Relaxed crystal structures

CsBCl4 (P42/nmc), relaxed in r2SCAN+rVV10:
{"group": "P4_2/nmc", "origin": 2, "cell": {"a": 6.397, "c": 8.594}, "sites": [["Cs", "2a", 0.75, 0.25, 0.75], ["B", "2b", 0.75, 0.25, 0.25], ["Cl", "8g", 0.25, 0.5118, 0.6262]]}

CsBF4 (I41/amd), relaxed in r2SCAN+rVV10:
{"group": "I4_1/amd", "origin": 2, "cell": {"a": 5.327, "c": 13.864}, "sites": [["Cs", "4a", 0, 0.75, 0.125], ["B", "4b", 0, 0.25, 0.375], ["F", "16h", 0, 0.0343, 0.317]]}

KBF4 (I41/a), relaxed in r2SCAN+rVV10:
{"group": "I4_1/a", "origin": 2, "cell": {"a": 4.998, "c": 12.464}, "sites": [["K", "4b", 0, 0.25, 0.625], ["B", "4a", 0, 0.25, 0.125], ["F", "16f", 0.0426, 0.0238, 0.1892]]}

CsScF4 (P4/mbm), relaxed in r2SCAN+rVV10:
{"group": "P4/mbm", "cell": {"a": 5.576, "c": 6.719}, "sites": [["Cs", "2c", 0, 0.5, 0.5], ["Sc", "2a", 0, 0, 0], ["F", "4g", 0.3138, 0.8138, 0], ["F", "4e", 0, 0, 0.2931]]}

CsNaSiF6 (F-43m), relaxed in r2SCAN+rVV10:
{"group": "F-43m", "cell": {"a": 8.301}, "sites": [["Cs", "4c", 0.25, 0.25, 0.25], ["Na", "4b", 0.5, 0.5, 0.5], ["Si", "4a", 0, 0, 0], ["F", "24f", 0.2054, 0, 0]]}

CsBF4 (I-42m), relaxed in r2SCAN+rVV10:
{"group": "I-42m", "cell": {"a": 5.691, "c": 7.409}, "sites": [["Cs", "2b", 0, 0, 0.5], ["B", "2a", 0, 0, 0], ["F", "8i", 0.1417, 0.1417, 0.1102]]}

CsAlF4 (I41/a), relaxed in r2SCAN+rVV10:
{"group": "I4_1/a", "origin": 2, "cell": {"a": 5.936, "c": 12.994}, "sites": [["Cs", "4b", 0, 0.25, 0.625], ["Al", "4a", 0, 0.25, 0.125], ["F", "16f", 0.1169, 0.0479, 0.1985]]}

CsLuF4 (P4/mbm), relaxed in r2SCAN+rVV10:
{"group": "P4/mbm", "cell": {"a": 5.758, "c": 6.957}, "sites": [["Cs", "2c", 0, 0.5, 0.5], ["Lu", "2a", 0, 0, 0], ["F", "4g", 0.328, 0.828, 0], ["F", "4e", 0, 0, 0.3009]]}

CsBF4 (I41/amd), relaxed in r2SCAN+rVV10:
{"group": "I4_1/amd", "origin": 2, "cell": {"a": 7.817, "c": 7.362}, "sites": [["Cs", "4a", 0, 0.75, 0.125], ["B", "4b", 0, 0.25, 0.375], ["F", "16h", 0, 0.104, 0.2643]]}

CsLaF4 (P4/mmm), relaxed in r2SCAN+rVV10:
{"group": "P4/mmm", "cell": {"a": 4.089, "c": 6.959}, "sites": [["Cs", "1a", 0, 0, 0], ["La", "1d", 0.5, 0.5, 0.5], ["F", "4i", 0, 0.5, 0.3087]]}
